Relaxed surfaces of Ti3Sb (Pm-3n)

Miller indices refer to the conventional cell with roughly a = 5.2 Å. A slab's termination, or an adsorbate's site, needn't be the most stable one. Unless it was free, the lattice is the bulk crystal's, which may come from another functional.

A (211) slab (10 Sb and 30 Ti atoms, net moment 13.7 μB), relaxed in r2SCAN:
40
Lattice="7.3915 0 0 0 9.0527 0 0 0 24.3018" pbc="T T F"
Ti 2.599 3.978 7.611
Ti 4.792 8.504 7.611
Ti 1.987 0.571 7.899
Sb 7.309 2.903 7.865
Ti 5.405 5.098 7.899
Sb 0.082 7.429 7.865
Ti 4.489 2.293 8.541
Ti 2.903 6.82 8.541
Ti 6.451 0.688 9.498
Ti 0.94 5.214 9.498
Ti 1.861 2.235 9.917
Ti 5.531 6.762 9.917
Sb 3.708 0.001 10.139
Sb 3.683 4.527 10.139
Ti 6.44 3.785 10.508
Ti 0.952 8.312 10.508
Ti 4.649 2.256 11.609
Ti 2.742 6.782 11.609
Sb 0 1.509 12.151
Ti 1.807 3.772 12.151
Sb 0 6.035 12.151
Ti 5.585 8.298 12.151
Ti 2.742 0.762 12.693
Ti 4.649 5.288 12.693
Ti 6.44 3.758 13.794
Ti 0.952 8.285 13.794
Sb 3.683 3.017 14.163
Sb 3.708 7.543 14.163
Ti 5.531 0.782 14.385
Ti 1.861 5.309 14.385
Ti 0.94 2.33 14.804
Ti 6.451 6.856 14.804
Ti 2.903 0.724 15.76
Ti 4.489 5.251 15.76
Sb 0.082 0.115 16.436
Ti 5.405 2.446 16.402
Sb 7.309 4.641 16.436
Ti 1.987 6.973 16.402
Ti 2.599 3.566 16.691
Ti 4.792 8.092 16.691

A (100) slab (8 Sb and 24 Ti atoms, net moment 18.4 μB), relaxed in r2SCAN:
32
Lattice="7.3915 0 0 0 7.3915 0 0 0 25.1532" pbc="T T F"
Ti 1.848 1.848 7.502
Sb 7.359 3.728 8.589
Sb 3.728 7.359 8.589
Ti 6.511 0.966 8.827
Ti 4.576 2.729 8.827
Ti 2.729 4.576 8.827
Ti 0.966 6.511 8.827
Ti 5.544 5.544 9.815
Ti 1.848 1.848 9.957
Sb 0.002 0.002 11.346
Ti 4.616 0.932 11.257
Ti 6.471 2.764 11.257
Sb 3.694 3.694 11.346
Ti 0.932 4.616 11.257
Ti 2.764 6.471 11.257
Ti 5.544 5.544 12.511
Ti 1.848 1.848 12.642
Sb 7.39 3.698 13.808
Sb 3.698 7.39 13.808
Ti 6.46 0.921 13.896
Ti 4.628 2.775 13.896
Ti 2.775 4.628 13.896
Ti 0.921 6.46 13.896
Ti 5.544 5.544 15.196
Ti 1.848 1.848 15.338
Ti 4.662 0.88 16.326
Ti 6.425 2.816 16.326
Ti 0.88 4.662 16.326
Ti 2.816 6.425 16.326
Sb 0.032 0.032 16.564
Sb 3.664 3.664 16.564
Ti 5.544 5.544 17.651

A (110) slab (6 Sb and 18 Ti atoms, net moment 15.4 μB), relaxed in r2SCAN with the first 8 atoms held:
24
Lattice="5.2266 0 0 0 7.3915 0 0 0 24.8633" pbc="T T F"
Sb 0 0 11.046
Sb 2.613 3.696 11.046
Ti 2.613 0.924 11.97
Ti 0 2.772 11.97
Ti 1.307 5.544 12.894
Ti 3.92 5.544 12.894
Ti 0 0.924 13.818
Ti 2.613 2.772 13.818
Sb 0 3.719 7.461
Sb 2.613 7.369 7.461
Ti 2.613 4.554 8.217
Ti 0 6.533 8.217
Ti 1.307 1.848 9.215
Ti 3.92 1.848 9.215
Ti 0 4.679 10.126
Ti 2.613 6.408 10.126
Sb 0 3.716 14.677
Sb 2.613 7.371 14.677
Ti 2.613 4.648 15.759
Ti 0 6.439 15.759
Ti 1.307 1.848 16.424
Ti 3.92 1.848 16.424
Ti 0 4.501 17.456
Ti 2.613 6.586 17.456

A (210) slab (20 Sb and 60 Ti atoms, net moment 44.2 μB), relaxed in r2SCAN:
80
Lattice="5.2266 0 0 0 23.374 0 0 0 26.387" pbc="T T F"
Sb 0 23.224 7.367
Ti 0 4.855 8.231
Ti 0 16.499 8.223
Ti 2.613 0.301 8.44
Sb 2.613 3.465 8.401
Sb 2.613 15.143 8.375
Ti 2.613 12.014 8.516
Ti 2.613 18.076 8.545
Ti 2.613 6.423 8.557
Ti 1.344 9.411 8.732
Ti 3.883 9.411 8.732
Ti 1.32 21.051 8.677
Ti 3.907 21.051 8.677
Ti 0 2.287 9.009
Ti 0 13.994 9.095
Sb 0 7.101 9.827
Sb 0 18.753 9.817
Ti 0 11.645 10.212
Ti 0 23.351 10.259
Ti 2.613 1.698 10.723
Ti 2.613 13.388 10.742
Ti 1.315 4.674 10.832
Ti 3.911 4.674 10.832
Ti 1.313 16.336 10.848
Ti 3.914 16.336 10.848
Ti 2.613 7.596 10.866
Ti 2.613 19.259 10.854
Sb 2.613 22.183 10.928
Sb 2.613 10.515 11
Ti 0 9.397 11.527
Ti 0 21.057 11.499
Sb 0 2.311 11.941
Sb 0 13.977 11.985
Ti 0 7.059 12.697
Ti 0 18.743 12.686
Ti 2.613 2.934 13.104
Ti 2.613 14.623 13.129
Ti 1.29 0.011 13.159
Ti 3.936 0.011 13.159
Sb 2.613 5.843 13.193
Ti 1.29 11.676 13.228
Ti 3.936 11.676 13.228
Sb 2.613 17.53 13.193
Ti 2.613 8.753 13.283
Ti 2.613 20.438 13.258
Ti 0 4.628 13.69
Ti 0 16.318 13.701
Sb 0 9.376 14.446
Sb 0 21.084 14.402
Ti 0 2.29 14.86
Ti 0 14.004 14.888
Sb 2.613 1.172 15.387
Ti 2.613 4.091 15.521
Sb 2.613 12.878 15.459
Ti 2.613 15.802 15.533
Ti 1.313 18.725 15.539
Ti 3.914 18.725 15.539
Ti 1.315 7.013 15.555
Ti 3.911 7.013 15.555
Ti 2.613 21.673 15.645
Ti 2.613 9.989 15.664
Ti 0 11.71 16.128
Ti 0 0.042 16.175
Sb 0 4.586 16.56
Sb 0 16.308 16.57
Ti 0 21.066 17.292
Ti 0 9.4 17.378
Ti 1.344 2.276 17.655
Ti 3.883 2.276 17.655
Ti 1.32 14.01 17.71
Ti 3.907 14.01 17.71
Ti 2.613 5.264 17.83
Ti 2.613 16.985 17.842
Ti 2.613 11.386 17.947
Ti 2.613 23.047 17.871
Sb 2.613 8.222 17.986
Sb 2.613 19.918 18.012
Ti 0 6.832 18.156
Ti 0 18.562 18.164
Sb 0 11.837 19.02

A (111) slab (16 Sb and 48 Ti atoms, net moment 20.6 μB), relaxed in r2SCAN:
64
Lattice="7.3915 0 0 0 12.8025 0 0 0 26.7703" pbc="T T F"
Ti 3.081 9.045 7.596
Ti 5.304 10.955 7.597
Ti 2.579 11.971 7.584
Sb 7.321 0.103 8.165
Sb 3.766 6.356 8.185
Ti 1.963 2.149 8.896
Ti 0.905 6.971 8.894
Ti 0.953 10.118 8.906
Ti 4.489 0.425 8.971
Ti 4.743 3.691 9.007
Ti 5.474 8.666 8.976
Sb 0.08 4.265 9.623
Sb 3.63 10.657 9.834
Ti 1.817 0.041 10.355
Ti 6.437 1.658 10.426
Ti 2.852 4.759 10.388
Ti 5.611 6.398 10.432
Ti 2.735 7.968 10.37
Ti 6.421 11.194 10.373
Sb 3.69 2.119 11.196
Sb 0.008 8.557 11.177
Ti 5.536 4.278 11.836
Ti 0.995 5.902 11.828
Ti 0.946 2.627 11.856
Ti 4.643 8.99 11.914
Ti 1.752 10.691 11.938
Ti 4.641 12.316 11.923
Sb 7.372 0.021 12.647
Sb 3.724 6.378 12.672
Ti 2.736 0.484 13.391
Ti 5.586 2.153 13.378
Ti 2.772 3.752 13.392
Ti 6.467 6.917 13.378
Ti 1.891 8.516 13.393
Ti 6.432 10.185 13.379
Sb 0.028 4.29 14.098
Sb 3.676 10.648 14.123
Ti 0.946 11.155 14.848
Ti 5.448 12.781 14.832
Ti 0.947 1.679 14.857
Ti 4.691 4.767 14.942
Ti 1.84 6.391 14.935
Ti 4.642 8.042 14.914
Sb 3.704 2.112 15.594
Sb 7.385 8.55 15.574
Ti 1.916 4.271 16.338
Ti 2.742 9.011 16.344
Ti 6.43 2.7 16.4
Ti 6.548 5.909 16.382
Ti 5.512 10.628 16.416
Ti 2.725 12.277 16.397
Sb 7.325 0.012 16.937
Sb 3.775 6.404 17.148
Ti 1.779 2.002 17.794
Ti 1.048 6.978 17.764
Ti 0.793 10.244 17.8
Ti 4.649 0.551 17.865
Ti 4.601 3.698 17.876
Ti 5.659 8.519 17.874
Sb 0.07 4.312 18.586
Sb 3.626 10.566 18.605
Ti 6.777 1.623 19.175
Ti 6.275 11.5 19.186
Ti 1.609 12.516 19.173

A (221) slab (24 Sb and 72 Ti atoms, net moment 29.7 μB), relaxed in r2SCAN:
96
Lattice="11.687 0 0 -4.6748 14.0244 0 0 0 25.1532" pbc="T T F"
Sb 1.073 0.398 7.408
Ti 5.678 12.932 7.55
Ti 8.218 6.001 7.607
Ti 8.031 0.54 8.027
Ti 5.743 7.568 8.038
Sb 2.463 4.713 8.238
Ti -2.868 11.679 8.239
Ti -0.439 4.631 8.315
Ti 5.553 4.662 8.293
Sb 0.048 11.722 8.272
Ti 3.167 11.677 8.262
Ti 10.436 1.442 8.8
Ti 8.075 8.545 8.836
Ti 3.412 0.266 9.016
Ti 1.061 7.269 9.047
Ti 8.228 3.761 9.099
Sb 3.453 8.964 9.101
Ti 5.846 10.751 9.144
Sb 5.803 1.937 9.151
Ti 1.188 2.325 9.525
Ti -1.213 9.332 9.596
Ti -1.687 6.213 9.892
Ti 4.173 6.226 9.944
Ti -4.117 13.182 9.961
Ti 1.793 13.196 9.983
Sb 4.662 13.209 10.132
Sb 7.04 6.22 10.151
Ti 3.512 3.139 10.432
Ti 1.129 10.111 10.405
Ti 1.187 5.348 10.739
Ti 8.212 1.763 10.81
Ti 5.818 8.764 10.786
Ti -1.216 12.352 10.778
Sb -1.123 3.504 10.884
Sb 8.17 10.533 10.91
Ti 5.832 3.875 11.276
Ti 3.438 10.875 11.254
Sb 2.329 0.806 11.699
Ti 5.247 0.76 11.745
Ti 11.124 0.782 11.693
Sb 0.022 7.796 11.747
Ti 2.902 7.802 11.665
Ti 8.828 7.83 11.696
Ti 8.212 4.623 12.171
Ti 5.835 11.65 12.165
Ti 1.242 3.339 12.519
Ti -1.171 10.301 12.501
Sb 3.529 5.09 12.568
Sb 1.145 12.051 12.585
Ti 3.433 13.801 12.634
Ti 5.845 6.84 12.652
Ti -1.161 5.491 12.988
Ti -3.537 12.518 12.982
Ti 4.103 2.356 13.408
Sb 4.652 9.345 13.406
Sb 7.02 2.311 13.454
Ti 9.912 2.335 13.46
Ti 1.773 9.339 13.488
Ti 7.533 9.311 13.457
Ti 1.236 6.266 13.899
Ti -1.157 13.266 13.877
Sb 8.192 6.608 14.243
Ti 1.138 1.353 14.343
Sb 5.798 13.637 14.269
Ti 5.891 4.789 14.376
Ti -1.143 8.377 14.367
Ti 3.488 11.793 14.414
Ti 3.546 7.03 14.748
Ti 1.163 14.002 14.721
Sb 0.013 3.932 15.021
Sb -2.365 10.921 15.002
Ti 2.881 3.945 15.17
Ti 8.792 3.959 15.192
Ti 0.501 10.915 15.21
Ti 6.362 10.928 15.261
Ti 8.162 0.791 15.628
Ti 5.888 7.809 15.557
Sb 3.546 1.18 16.002
Ti -1.171 6.39 16.009
Ti 5.938 2.851 16.137
Sb 1.222 8.177 16.053
Ti 3.614 9.872 16.106
Ti -3.553 13.38 16.054
Ti 8.287 8.596 16.317
Ti 10.601 1.675 16.354
Ti 5.114 12.51 16.838
Sb 4.627 5.419 16.881
Ti 1.508 5.464 16.891
Ti 7.543 5.461 16.914
Sb 2.212 12.428 16.915
Ti -0.878 12.479 16.86
Ti 1.318 2.577 17.126
Ti -1.069 9.573 17.115
Ti -3.543 11.14 17.546
Ti -1.003 4.209 17.604
Sb 8.276 2.718 17.745

A (321) slab (16 Sb and 48 Ti atoms, net moment 36.1 μB), relaxed in r2SCAN with the first 24 atoms held:
64
Lattice="9.0527 0 0 3.0176 11.2907 0 0 0 25.8749" pbc="T T F"
Ti 8.298 5.04 11.191
Ti 6.79 7.863 11.191
Ti 2.263 1.21 11.541
Ti 3.772 6.855 11.541
Sb 4.526 9.678 11.541
Sb 9.053 9.678 11.541
Ti 8.298 0.202 11.89
Ti 6.79 3.024 11.89
Ti 5.281 1.008 12.588
Ti 3.772 3.831 12.588
Ti 0.754 2.823 12.937
Sb 1.509 5.645 12.937
Sb 6.035 5.645 12.937
Ti 2.263 8.468 12.937
Ti 8.298 7.46 13.287
Ti 6.79 10.283 13.287
Ti 5.281 8.266 13.985
Ti 3.772 11.089 13.985
Sb 3.018 1.613 14.334
Sb 7.544 1.613 14.334
Ti 8.298 4.436 14.334
Ti 9.807 10.081 14.334
Ti 5.281 3.428 14.684
Ti 3.772 6.25 14.684
Sb 10.533 10.492 7.395
Ti 8.473 1.836 7.541
Ti 5.132 0.996 7.812
Ti 3.965 3.92 7.972
Ti 9.747 4.529 8.365
Ti 2.288 1.934 8.568
Sb 7.505 6.38 8.735
Ti 6.795 3.489 8.813
Sb 2.97 6.505 8.762
Ti 8.479 9.112 8.777
Ti 5.292 8.297 9.095
Ti 3.738 11.155 9.144
Ti 6.754 0.65 9.786
Ti 11.305 9.13 9.813
Ti 6.833 10.849 10.009
Ti 5.239 5.216 10.137
Sb 9.05 2.424 10.237
Sb 4.538 2.411 10.254
Ti 2.268 4.228 10.425
Ti 9.807 7.041 10.525
Ti 2.264 4.228 15.38
Ti 9.808 7.052 15.45
Sb 3.016 8.875 15.649
Sb 7.537 8.876 15.628
Ti 5.24 0.447 15.745
Ti 6.812 6.08 15.721
Ti 0.754 2.173 16.036
Ti 5.338 10.712 16.16
Ti 8.216 0.177 16.636
Ti 6.875 2.923 16.853
Sb 9.099 4.777 17.133
Sb 4.587 4.874 17.118
Ti 5.254 7.788 17.091
Ti 3.788 2.019 17.157
Ti 9.746 9.391 17.352
Ti 2.319 6.722 17.456
Ti 8.071 7.339 17.908
Ti 7.069 10.075 18.123
Ti 3.845 9.864 18.207
Sb 6.111 0.714 18.493

A (310) slab (14 Sb and 42 Ti atoms, net moment 26 μB), relaxed in r2SCAN with the first 20 atoms held:
56
Lattice="5.2266 0 0 0 16.5279 0 0 0 25.8563" pbc="T T F"
Ti 2.613 7.024 11.069
Ti 0 11.156 11.069
Sb 0 1.653 11.482
Sb 2.613 9.917 11.482
Ti 0 8.677 11.895
Ti 2.613 12.809 11.895
Ti 1.307 15.702 12.308
Ti 3.92 15.702 12.308
Ti 2.613 2.066 12.722
Ti 0 6.198 12.722
Sb 2.613 4.958 13.135
Sb 0 13.222 13.135
Ti 0 3.719 13.548
Ti 2.613 7.851 13.548
Ti 1.307 10.743 13.961
Ti 3.92 10.743 13.961
Ti 0 1.24 14.374
Ti 2.613 13.636 14.374
Sb 2.613 0 14.788
Sb 0 8.264 14.788
Ti 1.301 14.028 7.646
Ti 3.926 14.028 7.646
Ti 2.613 0.129 7.729
Sb 2.613 3.25 8.038
Ti 0 4.582 8.063
Sb 0 11.468 8.128
Ti 0 2.014 8.599
Ti 2.613 6.082 8.645
Ti 1.307 9.076 9.133
Ti 3.919 9.076 9.133
Ti 2.613 11.901 9.257
Ti 0 16.073 9.404
Sb 0 6.628 9.91
Sb 2.613 14.866 9.96
Ti 2.613 1.227 10.14
Ti 0 13.568 10.233
Ti 1.316 4.117 10.602
Ti 3.91 4.117 10.602
Ti 0 15.276 15.154
Ti 2.613 2.893 15.254
Ti 1.3 5.772 15.642
Ti 3.927 5.772 15.642
Ti 0 12.862 16.001
Ti 2.613 8.706 16.084
Sb 0 3.249 16.355
Sb 2.613 11.652 16.452
Ti 0 10.276 16.788
Ti 2.613 14.657 16.946
Ti 1.309 0.823 17.147
Ti 3.918 0.823 17.147
Ti 0 7.867 17.631
Ti 2.613 3.748 17.752
Sb 0 14.963 18.04
Ti 0 5.219 18.25
Sb 2.613 6.618 18.208
Ti 2.613 9.517 18.375
